Relaxed surfaces of Hf2Ta4Rh5Ir2Sb7 (P1)

Miller indices refer to the conventional cell with roughly a = 7.6 Å, b = 7.6 Å, c = 7.6 Å, alpha = 99.7°, beta = 99.5°, gamma = 99.6°. A slab's termination, or an adsorbate's site, needn't be the most stable one. Unless it was free, the lattice is the bulk crystal's, which may come from another functional.

A (010) slab (4 Hf, 4 Ir, 10 Rh, 14 Sb and 8 Ta atoms), relaxed in r2SCAN with the first 15 atoms held:
40
Lattice="7.5834 0 0 1.2605 7.4831 0 0 0 28.7663" pbc="T T F"
Sb 5.108 0.475 11.749
Rh 7.672 1.251 11.756
Ta 2.483 2.125 12.169
Sb 7.515 3.727 12.811
Rh 2.442 4.675 13.003
Hf 5.021 5.598 13.274
Sb 2.335 7.299 13.793
Ir 3.567 0.664 13.955
Sb 3.877 3.191 14.812
Ir 6.355 4.272 15.204
Ta 1.269 4.925 15.368
Sb 6.358 6.839 15.791
Rh 1.301 7.35 16.269
Hf 2.533 0.868 16.402
Sb 7.582 2.496 16.763
Sb 4.908 1.932 7.459
Ir 7.569 2.713 7.993
Ta 2.519 3.394 8.25
Sb 7.589 5.334 8.323
Rh 2.583 5.826 8.961
Hf 5.165 6.883 9.041
Sb 1.258 0.93 9.432
Rh 3.744 1.972 9.95
Ta 6.377 2.813 10.091
Sb 3.883 4.502 10.715
Rh 6.42 5.341 10.89
Ta 1.262 6.165 11.143
Rh 2.545 3.464 17.164
Ta 5.134 4.333 17.449
Sb 2.619 5.944 17.965
Rh 5.14 6.843 18.226
Ta 6.365 0.185 18.529
Sb 3.907 1.985 18.996
Rh 6.418 2.783 19.12
Ta 1.206 3.607 19.457
Sb 6.252 5.319 20.243
Rh 1.288 6.141 20.153
Hf 3.773 7.086 20.498
Sb 7.493 1.23 21.136
Ir 2.356 2.159 21.069

A (010) slab (8 Hf, 8 Ir, 20 Rh, 28 Sb and 16 Ta atoms), relaxed in r2SCAN with the first 34 atoms held:
80
Lattice="7.5885 0 0 -2.5193 14.9562 0 0 0 29.6235" pbc="T T F"
Sb 0.057 2.52 11.749
Sb -1.203 9.998 11.749
Rh 1.248 0.12 11.756
Rh -0.011 7.598 11.756
Ta 1.248 5.382 12.169
Ta -0.012 12.86 12.169
Sb 3.664 0.686 12.811
Sb 2.404 8.165 12.811
Rh 3.756 5.847 13.003
Rh 2.496 13.325 13.003
Hf 5.094 3.457 13.274
Hf 3.835 10.935 13.274
Sb 6.326 6.388 13.793
Sb 5.067 13.866 13.793
Ir -0.013 4.07 13.955
Ir -1.272 11.548 13.955
Sb 2.531 4.185 14.812
Sb 1.271 11.663 14.812
Ir 4.008 1.921 15.204
Ir 2.749 9.399 15.204
Ta 3.807 7.045 15.368
Ta 2.548 14.523 15.368
Sb 6.54 2.344 15.791
Sb 5.281 9.822 15.791
Rh 6.204 7.416 16.269
Rh 4.945 14.894 16.269
Hf 0.017 5.124 16.402
Hf -1.243 12.602 16.402
Sb 2.461 0.416 16.763
Sb 1.202 7.894 16.763
Rh 2.59 5.553 17.178
Rh 1.331 13.031 17.178
Ta 3.847 3.163 17.43
Ta 2.587 10.641 17.43
Sb 0.267 10.46 7.465
Ir 2.768 0.375 7.997
Ir 1.461 7.938 8.017
Sb 5.333 0.937 8.295
Ta 2.542 5.648 8.267
Sb 4.051 8.4 8.303
Ta 1.254 13.062 8.297
Rh 4.891 5.926 8.997
Hf 5.129 11.016 9.048
Rh 3.654 13.383 8.976
Hf 6.353 3.552 9.126
Sb -0.125 6.38 9.42
Sb -1.411 13.888 9.419
Rh 1.314 4.058 9.857
Rh 0.043 11.594 9.961
Ta 2.574 1.635 10.093
Ta 1.316 9.138 10.117
Sb 3.787 4.385 10.718
Sb 2.566 11.873 10.726
Rh 5.069 2.044 10.908
Rh 3.816 9.52 10.901
Ta 5.03 7.268 11.164
Ta 3.76 14.739 11.15
Sb 5.063 5.892 17.972
Sb 3.78 13.379 17.971
Rh 6.334 3.543 18.222
Rh 5.077 11.048 18.211
Ta -0.026 1.249 18.525
Ta -1.285 8.734 18.504
Sb 1.32 3.988 19.03
Sb 0.081 11.436 18.998
Rh 2.518 1.622 19.096
Rh 1.289 9.1 19.117
Ta 1.223 14.374 19.447
Ta 2.526 6.894 19.484
Sb 4.974 2.186 20.179
Rh 5.028 7.244 20.169
Sb 3.772 9.688 20.202
Rh 3.743 14.719 20.164
Hf 5.09 12.413 20.492
Hf 6.334 4.933 20.589
Sb 1.197 0.305 21.122
Ir 1.353 5.542 21.139
Sb -0.065 7.748 21.108
Ir -0.007 13.001 21.07
Sb 3.823 5.456 21.935

A (-321) slab (10 Hf, 10 Ir, 25 Rh, 35 Sb and 20 Ta atoms), relaxed in r2SCAN with the first 20 atoms held:
100
Lattice="10.7141 0 0 -3.5944 17.7115 0 0 0 24.0812" pbc="T T F"
Rh 9.734 2.402 11.873
Sb 5.178 15.301 11.941
Ta 7.128 2.551 11.995
Rh 6.294 5.042 11.971
Hf 3.56 5.06 12.044
Ta -0.004 7.594 12.048
Rh 2.638 7.621 12.03
Sb 5.375 7.662 12.015
Sb 1.841 10.133 12.033
Sb -1.875 12.492 11.985
Ir 6.207 12.879 12.038
Sb 1.795 17.691 11.965
Rh -0.726 10.078 12.096
Hf 3.519 12.675 12.071
Ta -0.074 15.129 12.058
Ta -3.585 17.682 12.052
Rh -0.945 17.666 12.121
Sb 1.675 2.518 12.208
Sb 8.999 4.981 12.152
Ir 2.472 15.101 12.191
Sb 5.438 7.723 7.418
Sb 1.787 10.394 7.37
Sb 5.496 0.096 7.517
Sb 9.118 5.145 7.474
Sb -1.759 12.812 7.452
Sb 5.347 15.168 7.52
Sb 1.663 2.358 7.727
Hf 7.106 17.571 7.695
Rh 9.688 2.455 7.832
Ta 7.136 2.582 7.81
Rh 6.481 5.127 7.799
Hf -0.02 7.714 7.799
Ir 2.675 7.913 7.839
Ir -1.042 10.143 7.826
Ta 7.091 10.119 7.828
Ta 3.573 12.722 7.828
Rh 2.58 15.091 7.817
Ta 0.059 15.153 7.785
Rh -0.866 17.519 7.768
Rh 6.177 12.564 7.855
Sb 5.157 3.958 9.721
Rh 6.21 8.759 9.732
Sb 8.826 1.027 9.829
Hf 3.551 1.263 9.834
Ta -0.102 3.752 9.818
Sb 1.828 6.294 9.778
Ta 7.171 6.275 9.81
Ta 3.565 8.88 9.824
Hf 0.006 11.384 9.801
Rh 2.742 11.423 9.802
Ta 7.128 13.896 9.82
Ir 6.231 1.531 9.857
Ir 2.473 3.721 9.948
Rh -0.897 6.34 9.926
Rh -0.89 13.963 9.866
Sb 1.796 13.964 9.92
Sb -1.777 16.424 9.904
Rh 6.399 16.388 9.885
Sb 8.827 8.871 10.024
Sb 5.43 11.298 10.015
Sb 8.97 1.284 14.112
Sb 8.689 8.957 14.085
Sb 5.388 11.291 14.065
Rh -1.008 13.797 14.093
Ta 3.589 1.275 14.233
Rh 6.296 1.339 14.168
Sb 5.379 3.781 14.176
Sb 1.677 6.18 14.179
Ir -0.936 6.557 14.204
Ta 7.088 13.968 14.213
Rh 6.325 16.472 14.179
Rh 2.821 3.79 14.277
Hf 7.083 6.294 14.317
Ta 3.476 8.788 14.304
Ta -0.012 11.34 14.26
Rh 2.66 11.365 14.283
Hf 3.562 16.389 14.345
Ir 6.027 8.751 14.409
Sb 1.619 13.914 14.397
Sb -1.683 16.37 14.374
Ta 7.248 2.548 16.228
Ir 9.742 2.612 16.158
Rh -0.926 10.001 16.224
Rh 6.107 12.598 16.201
Hf 0.031 0.207 16.324
Ir 2.748 0.354 16.261
Ta 3.544 5.059 16.284
Rh 2.556 7.506 16.251
Ta -0.092 7.601 16.267
Sb -1.928 12.504 16.281
Ta 3.611 12.633 16.264
Rh 6.172 4.933 16.35
Hf 7.006 10.034 16.437
Rh 2.895 15.036 16.369
Sb 5.56 0.156 16.567
Sb 8.981 5.232 16.631
Sb 1.816 10.177 16.606
Sb 5.549 15.272 16.615
Sb 1.784 2.822 16.709
Sb 5.277 7.559 16.752

A (1-10) slab (4 Hf, 4 Ir, 10 Rh, 14 Sb and 8 Ta atoms), relaxed in r2SCAN with the first 14 atoms held:
40
Lattice="7.5885 0 0 -2.5427 9.4515 0 0 0 26.5694" pbc="T T F"
Rh 6.34 3.621 11.432
Ta 5.025 1.37 11.596
Sb 0.003 5.964 11.787
Rh 2.547 1.747 12.387
Sb 3.925 4.078 12.539
Hf -1.277 8.783 12.462
Sb -0.057 2.095 13.284
Ta 2.522 6.766 13.293
Rh 3.739 9.112 13.285
Sb 3.812 0.075 14.108
Rh 0.125 7.228 14.15
Sb 5.127 7.307 14.833
Hf 2.494 2.681 14.975
Ir 3.58 5.148 15.01
Rh 4.89 4.532 7.853
Sb 2.338 5.242 7.906
Rh 1.543 2.766 8.504
Sb 6.551 2.649 8.81
Hf 1.263 7.467 9.303
Ir 4.876 0.579 9.359
Ta 3.805 3.05 9.419
Sb 2.24 0.577 9.738
Ta 5.111 5.472 10.028
Ir -1.21 7.625 10.137
Sb 3.811 8.16 10.687
Ta 1.219 3.416 10.82
Rh 2.56 5.69 10.839
Sb 1.038 5.307 15.668
Ta 6.332 0.616 15.799
Ir -0.015 2.851 15.847
Rh 3.799 0.89 16.571
Sb 4.969 3.374 16.647
Ta -0.005 8.107 16.632
Rh 5.048 8.37 17.229
Ta 3.777 5.98 17.372
Sb 1.282 1.316 17.638
Rh 1.284 6.287 18.037
Hf -0.147 3.982 18.15
Sb 2.55 8.63 18.191
Sb -1.333 6.549 18.858

A (21-3) slab (10 Hf, 10 Ir, 25 Rh, 35 Sb and 20 Ta atoms), relaxed in r2SCAN with the first 20 atoms held:
100
Lattice="10.7141 0 0 -3.5196 17.6776 0 0 0 24.1064" pbc="T T F"
Ir 9.667 2.406 11.882
Rh 2.696 7.501 11.947
Sb -1.831 12.459 11.932
Sb 5.354 15.251 11.917
Sb 1.94 17.591 11.902
Rh 2.754 0.041 12.046
Ta 7.121 2.507 11.973
Ta 3.616 5.014 12.026
Ta 0.056 7.552 11.995
Sb 5.436 7.623 12.047
Rh -0.658 10.046 11.962
Sb 1.908 10.073 12.041
Rh 6.227 12.807 11.999
Hf 0.034 15.085 12.032
Hf -3.5 17.646 12.024
Rh 6.259 5.016 12.058
Sb 8.995 5.008 12.101
Ta 3.621 12.627 12.067
Sb 1.658 2.523 12.18
Ir 2.721 15.012 12.225
Sb 9.172 5.125 7.419
Sb 1.802 10.343 7.4
Sb -1.579 12.723 7.428
Sb 5.459 15.268 7.375
Sb 5.439 0.146 7.471
Sb 5.134 7.255 7.605
Sb 1.745 2.344 7.693
Rh 9.734 2.332 7.718
Rh 6.52 4.959 7.686
Hf 7.226 10.145 7.652
Hf 3.628 12.762 7.73
Ta 7.213 17.556 7.745
Ta 7.181 2.513 7.761
Ta -0.041 7.683 7.828
Rh 2.546 7.805 7.776
Rh 6.354 12.662 7.816
Ta 0.172 15.137 7.775
Rh -0.823 17.525 7.8
Ir -0.882 10.058 7.908
Ir 2.66 15.195 7.877
Ir 6.121 8.712 9.582
Sb 5.276 3.894 9.739
Sb 1.884 6.2 9.738
Ta 3.532 8.845 9.736
Rh 6.494 16.352 9.749
Sb 8.817 1.03 9.787
Ta 3.593 1.25 9.849
Rh 6.209 1.459 9.813
Hf -0.05 3.719 9.768
Hf 7.219 6.238 9.761
Ta 0.087 11.375 9.827
Ta 7.23 13.844 9.784
Rh -0.788 13.857 9.812
Rh -0.807 6.409 9.868
Sb 5.451 11.302 9.917
Rh 2.741 11.387 9.872
Sb 1.905 13.922 9.946
Sb -1.663 16.356 9.897
Ir 2.669 3.641 9.997
Sb 8.776 8.878 10.011
Sb 8.853 8.907 14.023
Sb 5.492 11.239 14.015
Rh 6.301 1.241 14.109
Sb 8.953 1.262 14.125
Sb 1.716 6.14 14.145
Ir -1.022 13.761 14.119
Ta 3.608 1.249 14.224
Sb 5.453 3.74 14.236
Rh 2.893 3.777 14.175
Rh -0.911 6.496 14.165
Rh 2.813 11.435 14.216
Ta 7.127 13.897 14.209
Rh 6.334 16.414 14.244
Ta 7.174 6.268 14.28
Hf 3.556 8.761 14.279
Hf 0.053 11.307 14.262
Sb -1.633 16.345 14.274
Ta 3.668 16.347 14.288
Ir 6.25 8.694 14.401
Sb 1.657 13.921 14.397
Ir 9.96 2.439 16.149
Ta 0.107 0.125 16.215
Rh 2.686 0.214 16.217
Ta -0.041 7.56 16.224
Rh 6.194 12.511 16.183
Ta 3.696 12.624 16.23
Hf 7.358 2.51 16.32
Hf 3.614 5.089 16.317
Rh 6.362 5.094 16.287
Ir 2.551 7.556 16.267
Rh -0.961 9.917 16.275
Ta 7.126 10.032 16.306
Rh 3.025 15.087 16.27
Sb -1.867 12.472 16.381
Sb 5.529 0.101 16.478
Sb 9.14 5.138 16.541
Sb 1.857 10.242 16.618
Sb 5.656 15.257 16.643
Sb 1.914 2.728 16.675
Sb 5.386 7.68 16.753

A (001) slab (4 Hf, 4 Ir, 10 Rh, 14 Sb and 8 Ta atoms), relaxed in r2SCAN with the first 15 atoms held:
40
Lattice="7.5713 0 0 1.2572 7.4785 0 0 0 28.8972" pbc="T T F"
Ir 7.716 1.226 11.81
Sb 5.104 0.489 11.858
Ta 2.511 2.098 12.214
Sb 7.532 3.77 12.788
Rh 2.525 4.697 12.988
Ta 4.998 5.61 13.297
Sb 2.349 7.302 13.864
Rh 3.565 0.589 14.069
Sb 3.828 3.145 14.828
Ir 6.251 4.3 15.09
Hf 1.255 4.915 15.385
Sb 6.339 6.813 15.887
Rh 1.34 7.428 16.339
Ta 2.508 0.862 16.464
Sb 7.509 2.537 16.742
Sb 4.957 1.606 7.51
Ir 7.536 2.709 7.912
Hf 2.558 3.396 8.124
Sb 7.6 5.317 8.451
Rh 2.665 5.925 8.983
Ta 5.14 6.896 9.166
Sb 1.251 0.996 9.422
Rh 3.724 1.875 9.997
Hf 6.355 2.815 10.09
Sb 3.86 4.469 10.707
Rh 6.342 5.445 10.97
Ta 1.283 6.184 11.16
Rh 2.495 3.325 17.234
Hf 5.096 4.315 17.476
Sb 2.554 5.879 17.977
Rh 5.01 6.929 18.279
Ta 6.334 0.2 18.576
Sb 3.894 1.996 19.116
Ir 6.458 2.746 19.217
Ta 1.24 3.541 19.555
Rh 1.325 6.128 20.191
Sb 6.215 5.373 20.263
Ta 3.721 7.087 20.446
Sb 7.487 1.168 21.242
Rh 2.387 1.996 21.2

A (031) slab (10 Hf, 10 Ir, 25 Rh, 35 Sb and 20 Ta atoms), relaxed in r2SCAN with the first 20 atoms held:
100
Lattice="7.5834 0 0 2.5263 25.0526 0 0 0 24.0882" pbc="T T F"
Rh 6.417 6.172 11.868
Sb 6.363 19.851 11.912
Sb 8.848 23.139 11.925
Ta 3.843 0.024 12.031
Ta 1.228 7.128 12.007
Ir 3.573 13.409 11.958
Sb 3.883 16.077 12.04
Rh 3.804 24.198 12.036
Sb 1.319 1.779 12.113
Rh 3.887 2.651 12.058
Ta 6.323 3.549 12.062
Sb 3.852 5.427 12.088
Rh 1.187 9.811 12.061
Hf 3.766 10.773 12.051
Sb 8.663 12.552 12.051
Ir 6.361 17.225 12.1
Ta 8.857 17.897 12.067
Hf 3.799 21.476 12.055
Sb 6.26 8.848 12.154
Rh 8.89 20.48 12.22
Sb 6.259 9.198 7.341
Sb 8.807 12.62 7.414
Sb 3.651 5.574 7.509
Sb 3.652 16.209 7.49
Sb 6.202 19.696 7.469
Sb 8.777 23.187 7.574
Sb 1.25 1.679 7.662
Hf 6.346 25.008 7.731
Ir 3.649 2.707 7.779
Ir 6.324 6.576 7.828
Hf 3.823 10.847 7.754
Rh 3.896 13.483 7.839
Ta 6.352 14.307 7.778
Rh 6.402 16.881 7.792
Ta 8.792 17.86 7.831
Rh 8.873 20.387 7.804
Ta 3.678 21.346 7.763
Ta 1.223 7.283 7.878
Rh 1.286 9.856 7.859
Rh 3.809 24.023 7.861
Sb 7.54 5.208 9.712
Rh 7.639 13.345 9.707
Sb 5.142 1.933 9.771
Hf 2.561 3.614 9.838
Ta 5.111 7.203 9.816
Ta 7.586 10.724 9.838
Ta 2.5 14.305 9.798
Hf 5.023 17.879 9.79
Ir 4.829 20.554 9.788
Ta 2.581 25.018 9.835
Rh 2.472 6.368 9.886
Sb 2.591 9.005 9.922
Rh 5.134 9.858 9.856
Rh 2.389 16.977 9.891
Sb 2.379 19.669 9.947
Sb 5.223 23.169 9.881
Ir 7.625 24.385 9.908
Rh 7.658 2.56 9.968
Sb 5.128 12.596 9.974
Sb 7.496 15.976 10.015
Sb 5.156 12.713 14.046
Sb 7.428 5.4 14.143
Sb 7.583 15.963 14.071
Rh 7.689 24.028 14.109
Rh 7.414 2.69 14.194
Ir 2.298 6.283 14.172
Sb 2.644 8.9 14.238
Rh 2.514 17.037 14.201
Sb 2.65 19.639 14.232
Ta 10.072 25.041 14.21
Hf 2.515 3.634 14.312
Ir 5.085 10.092 14.274
Ta 7.64 10.723 14.31
Hf 2.571 14.293 14.299
Ta 5.12 17.908 14.25
Rh 5.143 20.567 14.253
Ta 7.625 21.409 14.288
Sb 5.141 23.301 14.252
Sb 4.949 1.623 14.356
Rh 7.653 13.339 14.416
Ta 6.164 3.744 16.243
Rh 6.144 6.215 16.163
Rh 6.446 16.908 16.202
Ir 3.617 24.221 16.178
Ir 3.8 2.913 16.342
Hf 1.056 7.165 16.307
Rh 1.321 9.936 16.28
Ta 3.862 10.845 16.278
Rh 3.979 13.41 16.321
Ta 6.415 14.312 16.333
Ta 8.864 17.791 16.257
Rh 8.903 20.403 16.263
Hf 3.824 21.44 16.361
Sb 8.822 23.13 16.465
Sb 1.029 1.96 16.58
Sb 6.183 9.077 16.615
Sb 3.762 16.201 16.584
Sb 6.29 19.639 16.625
Sb 3.543 5.578 16.707
Sb 1.278 12.653 16.732

A (310) slab (10 Hf, 10 Ir, 25 Rh, 35 Sb and 20 Ta atoms), relaxed in r2SCAN with the first 20 atoms held:
100
Lattice="7.5885 0 0 2.5896 24.9768 0 0 0 24.1149" pbc="T T F"
Ir 6.365 6.211 11.878
Sb 8.921 23.088 11.955
Ta 3.821 0.019 12.061
Rh 3.762 2.672 12.118
Hf 6.335 3.558 12.124
Hf 1.258 7.103 12.092
Ta 3.788 10.727 12.148
Sb 8.684 12.558 12.083
Sb 3.971 15.968 12.114
Rh 6.387 17.165 12.107
Ta 8.933 17.833 12.122
Sb 6.457 19.76 12.052
Ta 3.852 21.39 12.131
Rh 3.903 24.041 12.052
Sb 1.293 1.753 12.193
Sb 3.821 5.404 12.188
Sb 6.296 8.89 12.185
Rh 1.311 9.852 12.2
Ir 3.627 13.276 12.175
Rh 9.043 20.422 12.237
Sb 8.861 12.539 7.449
Sb 6.267 9.169 7.48
Sb 1.241 1.74 7.604
Sb 3.699 5.482 7.573
Sb 3.717 16.097 7.578
Sb 6.186 19.631 7.564
Sb 8.761 23.297 7.582
Rh 6.379 6.538 7.846
Ta 6.359 14.267 7.813
Hf 8.817 17.921 7.818
Hf 3.673 21.319 7.78
Ta 3.79 0.029 7.928
Ir 3.652 2.691 7.933
Ta 1.284 7.213 7.913
Rh 1.431 9.776 7.85
Ta 3.86 10.754 7.9
Rh 3.946 13.283 7.857
Rh 6.332 16.857 7.915
Rh 3.916 24.067 7.917
Ir 8.799 20.504 7.96
Ir 7.625 13.359 9.721
Sb 7.581 5.21 9.758
Ta 5.127 7.17 9.833
Sb 5.194 1.93 9.889
Ta 2.561 3.576 9.921
Rh 2.538 6.259 9.897
Rh 5.015 9.854 9.943
Hf 7.622 10.687 9.871
Hf 2.565 14.261 9.861
Ta 5.074 17.835 9.899
Sb 5.277 23.049 9.914
Rh 7.652 24.311 9.941
Ta 2.656 24.934 9.874
Rh 7.763 2.556 9.97
Sb 2.57 8.924 10.01
Sb 7.604 16.013 10.042
Rh 2.559 16.999 10.004
Sb 2.433 19.644 9.988
Ir 4.908 20.423 9.977
Sb 5.141 12.562 10.089
Sb 7.632 15.929 14.124
Ir 7.684 24.041 14.136
Sb 7.396 5.458 14.222
Sb 5.263 12.64 14.17
Rh 2.584 16.895 14.233
Rh 7.512 2.779 14.342
Sb 2.725 8.814 14.286
Rh 5.097 10.042 14.285
Ta 5.125 17.846 14.268
Sb 2.608 19.52 14.337
Rh 5.032 20.532 14.292
Sb 5.177 23.244 14.308
Hf 10.159 24.964 14.333
Sb 4.963 1.729 14.392
Ta 2.501 3.604 14.386
Ir 2.319 6.169 14.363
Ta 7.699 10.689 14.377
Ta 2.609 14.221 14.372
Hf 7.669 21.371 14.378
Rh 7.796 13.297 14.465
Ir 6.372 16.934 16.227
Ta 6.244 3.736 16.326
Rh 1.397 9.776 16.329
Ta 3.894 10.742 16.311
Rh 3.913 13.29 16.325
Ta 3.822 21.403 16.344
Rh 3.763 2.98 16.368
Rh 6.345 6.254 16.371
Ta 1.186 7.138 16.356
Hf 8.869 17.736 16.419
Rh 9.008 20.47 16.412
Ir 3.732 23.963 16.365
Hf 6.424 14.279 16.482
Sb 1.095 1.926 16.649
Sb 6.275 9.059 16.64
Sb 8.832 23.179 16.59
Sb 3.757 16.068 16.66
Sb 6.246 19.685 16.69
Sb 3.652 5.619 16.768
Sb 1.323 12.5 16.795

A (10-1) slab (4 Hf, 4 Ir, 10 Rh, 14 Sb and 8 Ta atoms), relaxed in r2SCAN with the first 14 atoms held:
40
Lattice="7.5713 0 0 2.5432 9.4609 0 0 0 26.4071" pbc="T T F"
Hf 2.541 1.343 11.505
Rh 6.313 8.361 11.462
Sb 7.647 6.006 11.639
Ir 2.688 6.51 12.179
Hf 8.881 8.821 12.338
Sb 3.635 4.031 12.392
Rh 6.108 4.356 13.115
Ta 5.055 6.748 13.11
Sb 7.625 2.155 13.292
Sb 6.374 9.389 13.971
Rh 2.626 2.194 14.055
Ta 5.051 2.674 14.841
Sb 2.504 7.361 14.768
Rh 6.319 0.359 14.903
Sb 8.828 7.067 7.686
Sb 5.162 4.741 8.161
Rh 3.85 7 8.306
Ta 6.38 7.41 9.098
Sb 1.273 2.827 9.154
Rh 7.593 5.159 9.202
Sb 5.046 0.622 9.73
Ta 2.62 5.446 9.813
Rh 3.832 3.123 9.873
Sb 3.767 8.268 10.539
Ta 6.26 3.404 10.693
Ir 7.511 1.172 10.776
Ta 1.288 0.632 15.628
Sb 6.378 5.416 15.595
Rh 5.042 7.775 15.591
Sb 2.464 3.623 16.263
Ta 7.522 8.17 16.519
Ir 8.782 5.98 16.724
Rh 5.023 3.655 17.213
Sb 6.44 1.326 17.423
Hf 3.77 6.132 17.352
Ir 1.442 1.812 17.881
Hf 7.589 4.125 18.093
Sb 4.813 8.678 18.305
Ta 3.786 1.988 18.625
Rh 7.354 9.231 18.741

A (103) slab (10 Hf, 10 Ir, 25 Rh, 35 Sb and 20 Ta atoms), relaxed in r2SCAN with the first 20 atoms held:
100
Lattice="7.5713 0 0 2.4855 25.0267 0 0 0 24.1306" pbc="T T F"
Sb 7.509 5.279 11.879
Ir 7.687 13.307 11.926
Sb 5.082 1.966 11.999
Hf 5.052 7.176 12.036
Rh 2.496 16.97 12.037
Ir 7.479 24.357 11.973
Hf 7.57 0.005 12.075
Ta 2.508 3.596 12.104
Rh 2.484 6.192 12.131
Sb 2.545 8.904 12.128
Rh 5.033 9.929 12.081
Ta 7.563 10.728 12.082
Ta 2.482 14.258 12.058
Sb 7.503 16.026 12.117
Ta 4.969 17.933 12.065
Sb 2.32 19.718 12.111
Rh 4.793 20.51 12.084
Sb 5.056 23.176 12.061
Sb 5.075 12.616 12.188
Rh 7.654 2.687 12.251
Sb 2.498 19.788 7.327
Sb 4.888 1.885 7.529
Sb 7.451 5.346 7.49
Sb 7.45 16.409 7.451
Sb 4.907 23.351 7.522
Sb 4.925 12.579 7.59
Sb 2.542 8.822 7.662
Ir 7.546 13.736 7.749
Hf 7.574 21.487 7.695
Ta 7.535 0.045 7.848
Ta 2.414 3.464 7.814
Rh 2.617 6.068 7.801
Ta 5.016 7.084 7.791
Hf 2.48 14.426 7.786
Ir 7.588 2.577 7.862
Rh 4.903 9.836 7.888
Rh 2.595 17.116 7.866
Ta 5.057 18.033 7.903
Rh 5.07 20.556 7.891
Rh 7.598 24.18 7.867
Sb 8.76 12.402 9.68
Ir 8.939 20.465 9.714
Ta 3.748 0.015 9.822
Ir 6.249 6.457 9.797
Hf 1.305 7.101 9.816
Hf 6.334 14.362 9.813
Ta 8.827 17.881 9.838
Ta 3.752 21.45 9.841
Rh 3.547 2.632 9.897
Sb 3.888 5.226 9.918
Sb 6.397 9.086 9.852
Ta 3.792 10.779 9.881
Sb 3.796 16.099 9.93
Rh 6.271 17.148 9.916
Rh 3.699 24.139 9.864
Sb 1.127 1.799 10
Rh 1.376 9.809 9.984
Rh 3.69 13.411 9.954
Sb 8.748 23.134 9.982
Sb 6.377 19.836 10.066
Sb 6.36 19.844 14.139
Sb 8.739 23.151 14.051
Sb 1.317 1.702 14.25
Ir 6.444 6.143 14.184
Rh 1.152 9.847 14.198
Sb 8.639 12.536 14.226
Sb 3.845 16.015 14.244
Ir 6.209 17.221 14.18
Hf 3.814 0.013 14.275
Rh 3.748 2.781 14.265
Ta 6.321 3.548 14.312
Sb 3.861 5.454 14.332
Ta 1.237 7.117 14.296
Sb 6.205 8.851 14.347
Ta 3.705 10.794 14.275
Rh 3.506 13.385 14.262
Hf 8.832 17.852 14.345
Ta 3.771 21.442 14.336
Rh 3.691 24.071 14.289
Rh 8.892 20.586 14.443
Rh 7.642 2.543 16.285
Ta 2.49 3.531 16.308
Rh 2.351 6.185 16.295
Ir 4.842 10.103 16.251
Rh 7.49 13.488 16.251
Ta 2.315 14.322 16.284
Hf 5.024 17.97 16.342
Rh 5.098 20.677 16.31
Ir 7.666 24.071 16.301
Ta 2.487 24.946 16.323
Hf 7.41 10.893 16.375
Rh 2.504 16.903 16.358
Ta 7.6 21.5 16.366
Sb 4.969 1.837 16.633
Sb 7.526 5.232 16.559
Sb 2.3 9.001 16.555
Sb 4.772 12.779 16.697
Sb 7.385 16.213 16.652
Sb 2.436 19.761 16.736
Sb 4.954 23.378 16.691

A (100) slab (4 Hf, 4 Ir, 10 Rh, 14 Sb and 8 Ta atoms), relaxed in r2SCAN with the first 16 atoms held:
40
Lattice="7.5713 0 0 -1.286 7.4788 0 0 0 28.9237" pbc="T T F"
Ir 4.994 7.293 11.74
Sb 6.275 4.933 11.799
Hf 5.081 2.126 12.206
Sb 2.571 6.806 12.819
Rh 2.513 1.739 13.116
Ta 1.254 4.036 13.323
Sb -0.034 1.082 13.798
Ir 6.459 3.465 14.096
Sb 3.847 3.366 14.828
Rh 2.308 5.552 15.172
Ta 2.537 0.474 15.383
Sb -0.165 5.198 15.881
Rh 0.112 0.169 16.252
Ta 6.334 2.37 16.435
Sb 3.824 7.082 16.764
Rh 3.805 1.987 17.137
Sb 4.961 4.524 7.464
Rh 3.603 7.029 7.968
Ta 3.816 1.948 8.257
Sb 1.035 6.584 8.408
Rh 1.36 1.732 8.898
Ta -0.067 3.971 9.129
Sb 6.414 1.102 9.411
Rh 5.045 3.426 9.916
Ta 3.721 5.825 10.065
Sb 2.528 3.069 10.742
Rh 1.239 5.327 10.944
Hf 1.295 0.242 11.13
Ta 2.463 4.339 17.448
Sb 1.368 1.549 18.002
Rh -0.005 3.801 18.223
Hf 6.305 6.262 18.594
Sb 4.979 3.513 19.038
Ir 3.693 5.819 19.149
Hf 3.857 0.63 19.574
Rh 1.247 0.33 20.285
Sb 1.216 5.228 20.291
Ta -0.026 2.537 20.442
Ir 5.283 2.099 21.204
Sb 5.057 7.174 21.291
